Relaxed structures: R-3m SrCN2(01-12) on Cm ScAl3N4(010) [wurtzite (11-20)]

5 cells of SrCN2(01-12) on 2 of ScAl3N4(010), with [01-1-1] along [001]; the film is strained by +2.3% and +1.1% in the plane and −0.1% along its normal. The learned potential PET-MAD placed the film on the substrate, for up to three pairs of terminations. DFT then relaxed up to 6 Å on each side of the interface, with the rest of the substrate held and the rest of the film rigid, and the same atoms of each slab alone.

The interface (72 Al, 30 C, 156 N, 24 Sc and 30 Sr atoms), relaxed in r2SCAN+rVV10:
312
Lattice="5.592 0 0 0.0007 20.2223 0 0 0 50.4" pbc="T T F"
Sc 2.716 4.989 7.13
Sc 2.717 15.1 7.13
N 4.553 9.406 7.211
N 4.553 19.517 7.211
N 4.642 4.471 7.413
N 4.642 14.582 7.413
N 2.857 1.934 7.496
N 2.779 6.927 7.491
N 2.858 12.045 7.496
N 2.779 17.038 7.491
Al 3.014 0.13 7.58
Al 4.407 7.66 7.614
Al 3.014 10.241 7.58
Al 4.408 17.771 7.614
Al 4.484 2.709 7.707
Al 4.484 12.82 7.707
N 1.727 4.414 8.824
Sc 0.026 10.06 8.806
N 1.728 14.525 8.824
Sc 0.026 20.172 8.806
Al 5.574 5.096 8.903
Al 1.869 7.601 8.946
N 2.005 9.515 8.944
Al 5.574 15.207 8.903
Al 1.869 17.712 8.946
N 2.005 19.626 8.944
N 0.006 2.033 9.001
Al 1.829 2.548 8.951
N 0.002 7.06 8.958
N 0.006 12.145 9.001
Al 1.83 12.659 8.951
N 0.002 17.171 8.958
N 4.776 4.523 10.547
Sc 2.772 5.04 10.482
N 4.581 9.48 10.482
N 4.776 14.634 10.547
Sc 2.773 15.152 10.482
N 4.581 19.592 10.482
Al 2.841 0.035 10.55
N 2.82 2.008 10.555
Al 4.686 2.615 10.592
N 2.784 7.117 10.57
Al 4.636 7.603 10.576
Al 2.841 10.146 10.55
N 2.82 12.119 10.555
Al 4.686 12.726 10.592
N 2.784 17.228 10.57
Al 4.636 17.714 10.576
Sc 0.001 -0.002 12.136
N 0.002 2.079 12.136
Al 1.863 2.544 12.136
N 1.758 4.414 12.136
Al 0.037 5.108 12.136
N 0.039 7.068 12.136
Al 1.907 7.681 12.136
N 1.998 9.583 12.136
Sc 0.002 10.11 12.136
N 0.003 12.19 12.136
Al 1.863 12.656 12.136
N 1.758 14.525 12.136
Al 0.037 15.219 12.136
N 0.04 17.179 12.136
Al 1.907 17.792 12.136
N 1.998 19.694 12.136
Al 2.833 0.052 13.737
N 2.835 2.012 13.737
Al 4.702 2.625 13.737
N 4.794 4.527 13.737
Sc 2.797 5.054 13.737
N 2.799 7.134 13.737
Al 4.659 7.6 13.737
N 4.554 9.47 13.737
Al 2.833 10.163 13.737
N 2.835 12.123 13.737
Al 4.703 12.736 13.737
N 4.794 14.639 13.737
Sc 2.798 15.165 13.737
N 2.799 17.245 13.737
Al 4.659 17.711 13.737
N 4.555 19.581 13.737
Sc 0.001 -0.002 15.337
N 0.002 2.079 15.337
Al 1.863 2.544 15.337
N 1.758 4.414 15.337
Al 0.037 5.108 15.337
N 0.039 7.068 15.337
Al 1.907 7.681 15.337
N 1.998 9.583 15.337
Sc 0.002 10.11 15.337
N 0.003 12.19 15.337
Al 1.863 12.656 15.337
N 1.758 14.525 15.337
Al 0.037 15.219 15.337
N 0.04 17.179 15.337
Al 1.907 17.792 15.337
N 1.998 19.694 15.337
Al 2.833 0.052 16.938
N 2.835 2.012 16.938
Al 4.702 2.625 16.938
N 4.794 4.527 16.938
Sc 2.797 5.054 16.938
N 2.799 7.134 16.938
Al 4.659 7.6 16.938
N 4.554 9.47 16.938
Al 2.833 10.163 16.938
N 2.835 12.123 16.938
Al 4.703 12.736 16.938
N 4.794 14.639 16.938
Sc 2.798 15.165 16.938
N 2.799 17.245 16.938
Al 4.659 17.711 16.938
N 4.555 19.581 16.938
Sc 0.001 -0.002 18.539
N 0.002 2.079 18.539
Al 1.863 2.544 18.539
N 1.758 4.414 18.539
Al 0.037 5.108 18.539
N 0.039 7.068 18.539
Al 1.907 7.681 18.539
N 1.998 9.583 18.539
Sc 0.002 10.11 18.539
N 0.003 12.19 18.539
Al 1.863 12.656 18.539
N 1.758 14.525 18.539
Al 0.037 15.219 18.539
N 0.04 17.179 18.539
Al 1.907 17.792 18.539
N 1.998 19.694 18.539
Al 2.834 0.042 20.139
N 2.836 2.011 20.108
Al 4.698 2.621 20.116
N 4.788 4.525 20.149
N 2.816 7.111 20.105
Al 4.668 7.61 20.137
N 2.817 12.131 20.134
Al 4.689 12.731 20.126
N 4.781 14.637 20.143
N 2.81 17.213 20.09
Al 4.656 17.708 20.116
Sc 2.788 5.035 20.184
N 4.575 9.489 20.185
Al 2.833 10.164 20.151
Sc 2.78 15.133 20.186
N 4.565 19.588 20.159
Al 1.842 2.534 21.646
Al 1.893 17.756 21.63
N 5.587 2.059 21.684
N 0.05 7.049 21.717
Al 1.912 7.664 21.658
N 1.978 9.566 21.738
N 5.55 12.182 21.706
Al 1.812 12.657 21.7
N 0.031 17.173 21.687
N 1.981 19.66 21.722
N 1.772 4.401 21.839
Al 0.027 5.084 21.773
N 1.746 14.529 21.831
Al 0.001 15.2 21.776
Sc 5.577 20.2 21.804
Sc 5.566 10.105 21.861
N 2.825 1.945 23.22
N 2.839 7.07 23.244
N 2.827 17.186 23.206
Al 4.653 2.556 23.29
Al 4.673 7.539 23.344
N 2.77 12.108 23.307
Al 4.622 12.692 23.333
Al 4.643 17.711 23.288
Al 2.796 0.011 23.36
N 4.75 4.457 23.369
Al 2.775 10.158 23.39
N 4.727 14.606 23.382
N 4.522 19.575 23.421
Sc 2.769 5.02 23.533
N 4.493 9.397 23.456
Sc 2.737 15.121 23.528
Al 1.623 2.583 24.443
Al 1.692 17.893 24.432
Al 1.708 7.801 24.478
Al 1.544 12.713 24.607
N 0.01 1.897 24.745
N 5.546 11.922 24.726
N 0.102 17.164 24.723
N 0.178 6.894 24.789
Al 0.061 5.028 24.946
N 1.84 9.542 24.907
Al 5.585 15.322 24.944
N 1.9 19.617 24.926
N 1.745 4.231 25.142
N 1.63 14.443 25.125
Sc 5.487 20.174 25.133
Sc 5.414 9.988 25.164
N 4.939 4.737 26.738
N 4.754 15.306 26.665
N 5.205 9.06 27.238
N 5.279 0.155 27.348
C 3.962 16.028 27.254
C 3.861 4.713 27.359
Sr 1.053 2.726 27.459
Sr 1.039 6.711 27.554
C 4.105 8.677 27.638
Sr 1.775 18.853 27.575
C 4.149 0.516 27.696
Sr 1.666 10.575 27.725
Sr 1.514 14.425 27.661
N 3.126 16.683 27.882
N 3.023 0.858 28.039
N 2.843 4.678 28.02
N 3.015 8.298 28.05
N 3.176 12.523 28.041
C 4.419 12.48 28.026
N 0.036 12.428 28.079
N 1.113 2.606 30.085
N 1.16 6.599 30.136
N 1.302 18.706 30.106
N 1.385 10.513 30.318
N 1.389 14.731 30.3
C 5.585 2.592 30.599
Sr 2.796 4.58 30.617
C 0.04 6.546 30.645
Sr 3.023 16.694 30.599
C 0.161 18.769 30.577
Sr 2.825 0.596 30.654
Sr 2.956 8.55 30.671
C 0.221 10.535 30.715
Sr 3.012 12.624 30.652
C 0.231 14.713 30.711
N 4.464 2.58 31.107
N 4.509 6.492 31.143
N 4.649 10.554 31.122
N 4.658 14.7 31.123
N 4.618 18.832 31.052
N 2.697 0.458 33.203
N 2.698 4.502 33.203
N 2.698 8.546 33.203
N 2.698 12.591 33.203
N 2.698 16.635 33.203
C 1.591 0.57 33.732
Sr 4.389 2.592 33.733
C 1.591 4.614 33.732
Sr 4.389 6.637 33.733
C 1.592 8.658 33.732
Sr 4.389 10.681 33.733
C 1.592 12.703 33.732
Sr 4.389 14.726 33.733
C 1.592 16.747 33.732
Sr 4.389 18.77 33.733
N 0.485 0.679 34.262
N 0.485 4.723 34.262
N 0.486 8.768 34.262
N 0.486 12.812 34.262
N 0.486 16.857 34.262
N 4.124 2.48 36.319
N 4.124 6.524 36.319
N 4.124 10.569 36.319
N 4.125 14.613 36.319
N 4.125 18.658 36.319
Sr 0.223 0.57 36.849
C 3.018 2.592 36.848
Sr 0.223 4.614 36.849
C 3.018 6.636 36.848
Sr 0.224 8.659 36.849
C 3.018 10.681 36.848
Sr 0.224 12.703 36.849
C 3.018 14.725 36.848
Sr 0.224 16.748 36.849
C 3.018 18.77 36.848
N 1.912 2.701 37.378
N 1.912 6.745 37.378
N 1.912 10.79 37.378
N 1.912 14.834 37.378
N 1.913 18.879 37.378
N 0.048 0.622 39.481
N 0.048 4.666 39.481
N 0.048 8.711 39.481
N 0.048 12.755 39.481
N 0.048 16.8 39.481
C 4.491 0.624 39.918
C 4.491 4.669 39.918
C 4.492 8.713 39.918
C 4.492 12.758 39.918
C 4.492 16.802 39.918
Sr 1.689 2.646 39.985
Sr 1.689 6.69 39.985
Sr 1.69 10.735 39.985
Sr 1.69 14.779 39.985
Sr 1.69 18.823 39.985
N 3.343 0.625 40.355
N 3.343 4.669 40.355
N 3.343 8.713 40.355
N 3.343 12.758 40.355
N 3.343 16.802 40.355
N 1.68 2.645 42.654
N 1.68 6.69 42.654
N 1.68 10.734 42.654
N 1.68 14.779 42.654
N 1.68 18.823 42.654
Sr 3.332 0.619 42.919
Sr 3.333 4.664 42.919
Sr 3.333 8.708 42.919
Sr 3.333 12.752 42.919
Sr 3.333 16.797 42.919
C 0.478 2.645 42.962
C 0.478 6.689 42.962
C 0.478 10.733 42.962
C 0.478 14.778 42.962
C 0.479 18.822 42.962
N 4.88 2.639 43.23
N 4.88 6.684 43.23
N 4.88 10.728 43.23
N 4.88 14.773 43.23
N 4.88 18.817 43.23

The strained slab of R-3m SrCN2(01-12) alone (30 C, 60 N and 30 Sr atoms), relaxed in r2SCAN+rVV10:
120
Lattice="5.592 0 0 0.0007 20.2223 0 0 0 30.24" pbc="T T F"
N 5.308 0.512 7.236
N 5.308 4.557 7.236
N 5.308 8.601 7.236
N 5.308 12.646 7.236
N 5.308 16.69 7.236
C 4.112 0.512 7.489
Sr 1.258 2.535 7.522
C 4.112 4.557 7.489
Sr 1.258 6.579 7.522
C 4.112 8.601 7.49
Sr 1.258 10.624 7.522
C 4.112 12.646 7.489
Sr 1.258 14.668 7.522
C 4.112 16.69 7.489
Sr 1.258 18.713 7.522
N 2.904 0.513 7.767
N 2.904 4.558 7.767
N 2.904 8.602 7.767
N 2.904 12.646 7.767
N 2.904 16.691 7.767
N 1.305 2.536 10.08
N 1.306 6.58 10.08
N 1.306 10.625 10.08
N 1.306 14.669 10.08
N 1.306 18.714 10.08
Sr 2.956 0.517 10.434
Sr 2.956 4.562 10.434
Sr 2.957 8.606 10.434
Sr 2.957 12.651 10.434
Sr 2.957 16.695 10.434
C 0.152 2.54 10.51
C 0.152 6.584 10.51
C 0.152 10.629 10.51
C 0.152 14.673 10.51
C 0.152 18.717 10.509
N 4.588 2.544 10.932
N 4.588 6.589 10.932
N 4.588 10.633 10.932
N 4.588 14.678 10.932
N 4.588 18.722 10.932
N 2.71 0.466 13.026
N 2.71 4.51 13.026
N 2.71 8.554 13.026
N 2.71 12.599 13.026
N 2.711 16.643 13.026
C 1.604 0.578 13.555
Sr 4.401 2.6 13.556
C 1.604 4.622 13.555
Sr 4.401 6.645 13.556
C 1.604 8.666 13.555
Sr 4.402 10.689 13.556
C 1.604 12.711 13.555
Sr 4.402 14.734 13.556
C 1.604 16.755 13.555
Sr 4.402 18.778 13.556
N 0.498 0.687 14.085
N 0.498 4.731 14.085
N 0.498 8.776 14.085
N 0.498 12.82 14.085
N 0.498 16.865 14.085
N 4.137 2.488 16.142
N 4.137 6.532 16.142
N 4.137 10.577 16.142
N 4.137 14.621 16.142
N 4.137 18.666 16.142
Sr 0.236 0.578 16.672
C 3.03 2.6 16.671
Sr 0.236 4.622 16.672
C 3.03 6.644 16.671
Sr 0.236 8.667 16.672
C 3.031 10.689 16.671
Sr 0.236 12.711 16.672
C 3.031 14.733 16.671
Sr 0.236 16.756 16.672
C 3.031 18.778 16.671
N 1.925 2.709 17.201
N 1.925 6.754 17.201
N 1.925 10.798 17.201
N 1.925 14.842 17.201
N 1.925 18.887 17.201
N 0.06 0.63 19.304
N 0.061 4.674 19.304
N 0.061 8.719 19.304
N 0.061 12.763 19.304
N 0.061 16.808 19.304
C 4.504 0.632 19.741
C 4.504 4.677 19.741
C 4.504 8.721 19.741
C 4.504 12.766 19.741
C 4.504 16.81 19.741
Sr 1.702 2.654 19.808
Sr 1.702 6.698 19.808
Sr 1.702 10.743 19.808
Sr 1.702 14.787 19.808
Sr 1.702 18.831 19.808
N 3.355 0.632 20.178
N 3.355 4.677 20.178
N 3.356 8.722 20.178
N 3.356 12.766 20.178
N 3.356 16.81 20.178
N 1.692 2.653 22.477
N 1.693 6.698 22.477
N 1.693 10.742 22.477
N 1.693 14.787 22.477
N 1.693 18.831 22.477
Sr 3.345 0.627 22.742
Sr 3.345 4.672 22.742
Sr 3.345 8.716 22.742
Sr 3.345 12.761 22.742
Sr 3.345 16.805 22.742
C 0.491 2.653 22.785
C 0.491 6.697 22.785
C 0.491 10.742 22.785
C 0.491 14.786 22.785
C 0.491 18.83 22.785
N 4.892 2.647 23.053
N 4.892 6.692 23.053
N 4.893 10.736 23.053
N 4.893 14.78 23.053
N 4.893 18.825 23.053
